Relaxed crystal structures

SrNb2O4 (Pbcm), relaxed in r2SCANh:
{"group": "Pbcm", "cell": {"a": 5.077, "b": 12.513, "c": 5.862}, "sites": [["Sr", "4d", 0.1988, 0.0035, 0.25], ["Nb", "4c", 0.3453, 0.25, 0], ["Nb", "4d", 0.1573, 0.7472, 0.25], ["O", "4d", 0.4879, 0.6463, 0.25], ["O", "4d", 0.4886, 0.8506, 0.25], ["O", "8e", 0.0092, 0.1446, 0.5043]]}

Sr7GeNb16O32 (Cm), relaxed in r2SCANh:
{"group": "Cm", "cell": {"a": 10.151, "b": 11.719, "c": 13.446, "beta": 111.92}, "sites": [["Sr", "2a", 0, 0, 0], ["Sr", "2a", 0.0491, 0, 0.4977], ["Sr", "2a", 0.4967, 0, 0.9957], ["Sr", "4b", 0.2355, 0.2647, 0.4924], ["Sr", "4b", 0.295, 0.2503, 0.991], ["Ge", "2a", 0.5002, 0, 0.4953], ["Nb", "2a", 0.3463, 0, 0.7383], ["Nb", "2a", 0.4418, 0, 0.2445], ["Nb", "2a", 0.8494, 0, 0.7427], ["Nb", "2a", 0.9399, 0, 0.2426], ["Nb", "4b", 0.0991, 0.1252, 0.7447], ["Nb", "4b", 0.0991, 0.3743, 0.7418], ["Nb", "4b", 0.1912, 0.3753, 0.2433], ["Nb", "4b", 0.1929, 0.1262, 0.2484], ["Nb", "4b", 0.3525, 0.2497, 0.7479], ["Nb", "4b", 0.4415, 0.2499, 0.2473], ["O", "2a", 0.067, 0, 0.8462], ["O", "2a", 0.2258, 0, 0.1466], ["O", "2a", 0.3347, 0, 0.3604], ["O", "2a", 0.4585, 0, 0.6263], ["O", "2a", 0.5629, 0, 0.8402], ["O", "2a", 0.7244, 0, 0.1396], ["O", "2a", 0.8242, 0, 0.3445], ["O", "2a", 0.9647, 0, 0.6416], ["O", "4b", 0.0677, 0.2517, 0.8481], ["O", "4b", 0.0747, 0.3763, 0.3458], ["O", "4b", 0.0762, 0.1247, 0.3516], ["O", "4b", 0.2134, 0.1282, 0.638], ["O", "4b", 0.2192, 0.3724, 0.6438], ["O", "4b", 0.2249, 0.2485, 0.1442], ["O", "4b", 0.3192, 0.3775, 0.8508], ["O", "4b", 0.3197, 0.1222, 0.8495], ["O", "4b", 0.3258, 0.2522, 0.3488], ["O", "4b", 0.4652, 0.2514, 0.6432], ["O", "4b", 0.4701, 0.1265, 0.1386], ["O", "4b", 0.4734, 0.3731, 0.1403]]}

RaSr7Nb16O32 (Cm), relaxed in r2SCANh:
{"group": "Cm", "cell": {"a": 10.168, "b": 11.737, "c": 13.641, "beta": 111.8}, "sites": [["Ra", "2a", 0, 0, 0], ["Sr", "2a", 0.0489, 0, 0.4998], ["Sr", "2a", 0.4986, 0, 0.0008], ["Sr", "2a", 0.5478, 0, 0.501], ["Sr", "4b", 0.2436, 0.2506, 0.4933], ["Sr", "4b", 0.292, 0.2496, 0.9931], ["Nb", "2a", 0.3471, 0, 0.7432], ["Nb", "2a", 0.4442, 0, 0.2478], ["Nb", "2a", 0.8447, 0, 0.739], ["Nb", "2a", 0.942, 0, 0.2473], ["Nb", "4b", 0.0963, 0.1253, 0.7428], ["Nb", "4b", 0.0959, 0.3748, 0.7443], ["Nb", "4b", 0.1947, 0.375, 0.2482], ["Nb", "4b", 0.1959, 0.1252, 0.2512], ["Nb", "4b", 0.3487, 0.2497, 0.7468], ["Nb", "4b", 0.4449, 0.2492, 0.2523], ["O", "2a", 0.063, 0, 0.8378], ["O", "2a", 0.2336, 0, 0.1521], ["O", "2a", 0.3289, 0, 0.3508], ["O", "2a", 0.4617, 0, 0.6428], ["O", "2a", 0.5639, 0, 0.8456], ["O", "2a", 0.7267, 0, 0.145], ["O", "2a", 0.827, 0, 0.348], ["O", "2a", 0.961, 0, 0.6393], ["O", "4b", 0.0651, 0.2489, 0.8476], ["O", "4b", 0.0784, 0.1236, 0.3543], ["O", "4b", 0.0798, 0.3774, 0.3535], ["O", "4b", 0.2112, 0.3722, 0.6391], ["O", "4b", 0.2135, 0.1269, 0.6403], ["O", "4b", 0.2283, 0.2485, 0.149], ["O", "4b", 0.3126, 0.375, 0.8453], ["O", "4b", 0.3164, 0.1233, 0.85], ["O", "4b", 0.3294, 0.2505, 0.3519], ["O", "4b", 0.4634, 0.2493, 0.6447], ["O", "4b", 0.4741, 0.1267, 0.1438], ["O", "4b", 0.4746, 0.3697, 0.1486]]}

BaSr7Nb16O32 (Cm), relaxed in r2SCANh:
{"group": "Cm", "cell": {"a": 10.163, "b": 11.733, "c": 13.591, "beta": 111.91}, "sites": [["Ba", "2a", 0, 0, 0], ["Sr", "2a", 0.0497, 0, 0.4999], ["Sr", "2a", 0.4989, 0, 0.0004], ["Sr", "2a", 0.549, 0, 0.5006], ["Sr", "4b", 0.2447, 0.2504, 0.4932], ["Sr", "4b", 0.2942, 0.2498, 0.9931], ["Nb", "2a", 0.3486, 0, 0.7434], ["Nb", "2a", 0.4441, 0, 0.2464], ["Nb", "2a", 0.8471, 0, 0.7408], ["Nb", "2a", 0.9426, 0, 0.2459], ["Nb", "4b", 0.0981, 0.1252, 0.7441], ["Nb", "4b", 0.0979, 0.3748, 0.7451], ["Nb", "4b", 0.1953, 0.375, 0.2476], ["Nb", "4b", 0.196, 0.1252, 0.2495], ["Nb", "4b", 0.3506, 0.2498, 0.7477], ["Nb", "4b", 0.4454, 0.2494, 0.2512], ["O", "2a", 0.0653, 0, 0.8411], ["O", "2a", 0.2319, 0, 0.1488], ["O", "2a", 0.3292, 0, 0.3494], ["O", "2a", 0.4633, 0, 0.6428], ["O", "2a", 0.5656, 0, 0.8461], ["O", "2a", 0.7271, 0, 0.1441], ["O", "2a", 0.828, 0, 0.3476], ["O", "2a", 0.9628, 0, 0.6406], ["O", "4b", 0.0668, 0.2493, 0.8485], ["O", "4b", 0.0794, 0.1233, 0.3534], ["O", "4b", 0.0803, 0.3773, 0.3529], ["O", "4b", 0.2132, 0.3725, 0.6399], ["O", "4b", 0.2146, 0.127, 0.6406], ["O", "4b", 0.2286, 0.249, 0.1479], ["O", "4b", 0.3158, 0.3756, 0.8475], ["O", "4b", 0.3184, 0.1232, 0.8506], ["O", "4b", 0.3302, 0.2503, 0.3513], ["O", "4b", 0.465, 0.2496, 0.6451], ["O", "4b", 0.4746, 0.1269, 0.1429], ["O", "4b", 0.4749, 0.3706, 0.146]]}

Sr7MgNb16O32 (Cm), relaxed in r2SCANh:
{"group": "Cm", "cell": {"a": 10.138, "b": 11.713, "c": 13.332, "beta": 111.93}, "sites": [["Sr", "2a", 0, 0, 0], ["Sr", "2a", 0.0531, 0, 0.4999], ["Sr", "2a", 0.503, 0, 0.9981], ["Sr", "4b", 0.2506, 0.2553, 0.507], ["Sr", "4b", 0.3057, 0.2486, 0.006], ["Mg", "2a", 0.526, 0, 0.4913], ["Nb", "2a", 0.1088, 0, 0.2596], ["Nb", "2a", 0.2027, 0, 0.7548], ["Nb", "2a", 0.607, 0, 0.2594], ["Nb", "2a", 0.7005, 0, 0.7499], ["Nb", "4b", 0.1042, 0.2509, 0.2527], ["Nb", "4b", 0.1985, 0.25, 0.7478], ["Nb", "4b", 0.3544, 0.375, 0.2544], ["Nb", "4b", 0.3553, 0.1249, 0.2568], ["Nb", "4b", 0.4508, 0.125, 0.747], ["Nb", "4b", 0.4518, 0.3751, 0.7516], ["O", "2a", 0.0879, 0, 0.8575], ["O", "2a", 0.2226, 0, 0.1557], ["O", "2a", 0.3323, 0, 0.3675], ["O", "2a", 0.4864, 0, 0.6367], ["O", "2a", 0.5845, 0, 0.8506], ["O", "2a", 0.7213, 0, 0.1534], ["O", "2a", 0.8231, 0, 0.3589], ["O", "2a", 0.9857, 0, 0.6521], ["O", "4b", 0.0721, 0.3783, 0.3663], ["O", "4b", 0.0745, 0.1282, 0.3604], ["O", "4b", 0.0841, 0.2516, 0.852], ["O", "4b", 0.2192, 0.2498, 0.1503], ["O", "4b", 0.2302, 0.1226, 0.6447], ["O", "4b", 0.2299, 0.3788, 0.644], ["O", "4b", 0.3211, 0.2514, 0.3555], ["O", "4b", 0.3344, 0.3733, 0.8567], ["O", "4b", 0.3375, 0.127, 0.8567], ["O", "4b", 0.47, 0.1219, 0.1497], ["O", "4b", 0.4712, 0.3768, 0.149], ["O", "4b", 0.4836, 0.2521, 0.6457]]}

Sr7CaNb16O32 (Cm), relaxed in r2SCANh:
{"group": "Cm", "cell": {"a": 10.147, "b": 11.718, "c": 13.435, "beta": 112.18}, "sites": [["Sr", "2a", 0, 0, 0], ["Sr", "2a", 0.0509, 0, 0.4995], ["Sr", "2a", 0.4987, 0, 0.9993], ["Sr", "4b", 0.2442, 0.251, 0.4927], ["Sr", "4b", 0.297, 0.2504, 0.9928], ["Ca", "2a", 0.5494, 0, 0.5003], ["Nb", "2a", 0.3498, 0, 0.7415], ["Nb", "2a", 0.4442, 0, 0.2461], ["Nb", "2a", 0.849, 0, 0.7417], ["Nb", "2a", 0.9432, 0, 0.2438], ["Nb", "4b", 0.0992, 0.3751, 0.744], ["Nb", "4b", 0.1001, 0.125, 0.7455], ["Nb", "4b", 0.196, 0.3752, 0.2473], ["Nb", "4b", 0.1971, 0.125, 0.2484], ["Nb", "4b", 0.3522, 0.2504, 0.7477], ["Nb", "4b", 0.4462, 0.2499, 0.2503], ["O", "2a", 0.0673, 0, 0.8464], ["O", "2a", 0.2284, 0, 0.1446], ["O", "2a", 0.3339, 0, 0.3521], ["O", "2a", 0.4652, 0, 0.6376], ["O", "2a", 0.5668, 0, 0.845], ["O", "2a", 0.727, 0, 0.1425], ["O", "2a", 0.8294, 0, 0.3475], ["O", "2a", 0.9648, 0, 0.6416], ["O", "4b", 0.0683, 0.2502, 0.8493], ["O", "4b", 0.0804, 0.1227, 0.3527], ["O", "4b", 0.0806, 0.3786, 0.3549], ["O", "4b", 0.2123, 0.375, 0.6371], ["O", "4b", 0.215, 0.1275, 0.6397], ["O", "4b", 0.2286, 0.2496, 0.1464], ["O", "4b", 0.32, 0.3775, 0.8505], ["O", "4b", 0.3212, 0.123, 0.8509], ["O", "4b", 0.3319, 0.2508, 0.3514], ["O", "4b", 0.4664, 0.2508, 0.6444], ["O", "4b", 0.475, 0.1269, 0.142], ["O", "4b", 0.4758, 0.3727, 0.1415]]}

Sr7PbNb16O32 (Cm), relaxed in r2SCANh:
{"group": "Cm", "cell": {"a": 10.153, "b": 11.725, "c": 13.531, "beta": 111.96}, "sites": [["Sr", "2a", 0.0001, 0, 0.0005], ["Sr", "2a", 0.0513, 0, 0.5004], ["Sr", "2a", 0.5, 0, 0], ["Sr", "4b", 0.246, 0.2528, 0.494], ["Sr", "4b", 0.2977, 0.2499, 0.9933], ["Pb", "2a", 0.5453, 0, 0.4986], ["Nb", "2a", 0.3511, 0, 0.7445], ["Nb", "2a", 0.4429, 0, 0.2432], ["Nb", "2a", 0.8521, 0, 0.7451], ["Nb", "2a", 0.9434, 0, 0.244], ["Nb", "4b", 0.1017, 0.1251, 0.7474], ["Nb", "4b", 0.1021, 0.3748, 0.7477], ["Nb", "4b", 0.1955, 0.1254, 0.2465], ["Nb", "4b", 0.1957, 0.3751, 0.246], ["Nb", "4b", 0.3548, 0.2496, 0.7506], ["Nb", "4b", 0.4454, 0.2502, 0.2489], ["O", "2a", 0.0689, 0, 0.8479], ["O", "2a", 0.2275, 0, 0.1433], ["O", "2a", 0.3283, 0, 0.3472], ["O", "2a", 0.467, 0, 0.6438], ["O", "2a", 0.5684, 0, 0.8475], ["O", "2a", 0.7278, 0, 0.1428], ["O", "2a", 0.8289, 0, 0.3468], ["O", "2a", 0.9668, 0, 0.6439], ["O", "4b", 0.0702, 0.2502, 0.8511], ["O", "4b", 0.0804, 0.1234, 0.3519], ["O", "4b", 0.0798, 0.3759, 0.3499], ["O", "4b", 0.2172, 0.1271, 0.642], ["O", "4b", 0.2188, 0.3722, 0.6441], ["O", "4b", 0.2285, 0.25, 0.1458], ["O", "4b", 0.3221, 0.1226, 0.8526], ["O", "4b", 0.3226, 0.377, 0.853], ["O", "4b", 0.3301, 0.2503, 0.3496], ["O", "4b", 0.4684, 0.2499, 0.6471], ["O", "4b", 0.475, 0.1271, 0.1409], ["O", "4b", 0.4753, 0.373, 0.1414]]}

Sr7SnNb16O32 (Cm), relaxed in r2SCANh:
{"group": "Cm", "cell": {"a": 10.148, "b": 11.722, "c": 13.51, "beta": 111.96}, "sites": [["Sr", "2a", 0, 0, 0], ["Sr", "2a", 0.0508, 0, 0.4992], ["Sr", "2a", 0.4989, 0, 0.9984], ["Sr", "4b", 0.2423, 0.2576, 0.4931], ["Sr", "4b", 0.2969, 0.25, 0.9924], ["Sn", "2a", 0.5315, 0, 0.498], ["Nb", "2a", 0.3496, 0, 0.7422], ["Nb", "2a", 0.4425, 0, 0.243], ["Nb", "2a", 0.851, 0, 0.744], ["Nb", "2a", 0.9425, 0, 0.2433], ["Nb", "4b", 0.1007, 0.1251, 0.7462], ["Nb", "4b", 0.1011, 0.3745, 0.7459], ["Nb", "4b", 0.1943, 0.3752, 0.2448], ["Nb", "4b", 0.195, 0.1256, 0.2469], ["Nb", "4b", 0.3538, 0.2497, 0.7494], ["Nb", "4b", 0.4443, 0.2501, 0.2481], ["O", "2a", 0.0682, 0, 0.847], ["O", "2a", 0.2269, 0, 0.144], ["O", "2a", 0.3313, 0, 0.3506], ["O", "2a", 0.4658, 0, 0.6385], ["O", "2a", 0.5667, 0, 0.8451], ["O", "2a", 0.7268, 0, 0.1415], ["O", "2a", 0.8276, 0, 0.3457], ["O", "2a", 0.966, 0, 0.6429], ["O", "4b", 0.0692, 0.2505, 0.8499], ["O", "4b", 0.0777, 0.3763, 0.3481], ["O", "4b", 0.0794, 0.1239, 0.3516], ["O", "4b", 0.2159, 0.1275, 0.6404], ["O", "4b", 0.2179, 0.3727, 0.6436], ["O", "4b", 0.2274, 0.2496, 0.145], ["O", "4b", 0.3213, 0.1224, 0.8513], ["O", "4b", 0.3215, 0.3772, 0.8521], ["O", "4b", 0.3289, 0.251, 0.3491], ["O", "4b", 0.4672, 0.2503, 0.6456], ["O", "4b", 0.4735, 0.127, 0.1397], ["O", "4b", 0.4749, 0.3731, 0.1408]]}
